Relaxed surfaces of Nb24S10As17 (Cm)

Miller indices refer to the conventional cell with roughly a = 5.9 Å, b = 10.2 Å, c = 30.1 Å, beta = 90.0°. A slab's termination, or an adsorbate's site, needn't be the most stable one. Unless it was free, the lattice is the bulk crystal's, which may come from another functional.

A (001) slab (17 As, 24 Nb and 10 S atoms, net moment 3.1 μB), relaxed in r2SCAN with the first 35 atoms held:
51
Lattice="5.8807 0 0 -2.9301 5.0988 0 0 0 43.3902" pbc="T T F"
As 1.984 0.021 12.262
As -0.971 1.73 12.262
As 1.973 3.409 12.263
Nb 0.011 0.019 13.985
Nb 2.955 1.718 13.996
Nb 0.017 3.418 13.996
As 1.97 0.02 15.734
As -0.964 1.718 15.734
As 1.979 3.421 15.734
Nb 0.011 0.019 17.474
Nb 2.955 1.718 17.472
Nb 0.017 3.418 17.472
As 1.972 0.02 19.212
As -0.965 1.72 19.212
As 1.978 3.419 19.211
Nb 0.01 0.018 20.956
Nb 2.954 1.719 20.955
Nb 0.018 3.418 20.955
As 1.97 0.02 22.69
As -0.964 1.718 22.69
As 1.979 3.419 22.697
Nb 0.013 0.023 24.443
Nb 2.96 1.712 24.438
Nb 0.01 3.419 24.438
As 1.971 3.406 26.145
As 1.979 0.024 26.183
As -0.965 1.728 26.183
Nb 2.955 1.743 27.938
Nb 0.039 3.43 27.938
Nb 2.943 5.086 27.906
S 1.996 3.449 29.525
As 1.885 0.046 29.626
As -0.899 1.657 29.626
Nb 2.947 1.805 31.236
Nb 0.096 3.454 31.236
Nb 0.011 0.018 7.526
S 1.975 0.02 8.951
S -0.967 1.723 8.951
S 1.977 3.416 8.951
Nb 2.955 1.719 10.501
Nb 0.018 3.418 10.501
Nb 0.011 0.019 10.559
S 4.003 0.08 32.829
S -1.925 3.511 32.829
S 1.011 1.748 32.861
Nb 2.996 1.781 34.446
Nb 0.052 3.485 34.446
Nb 0.047 0.081 34.457
S 3.955 0.081 35.974
S 1.036 1.79 35.975
S -1.9 3.47 35.974
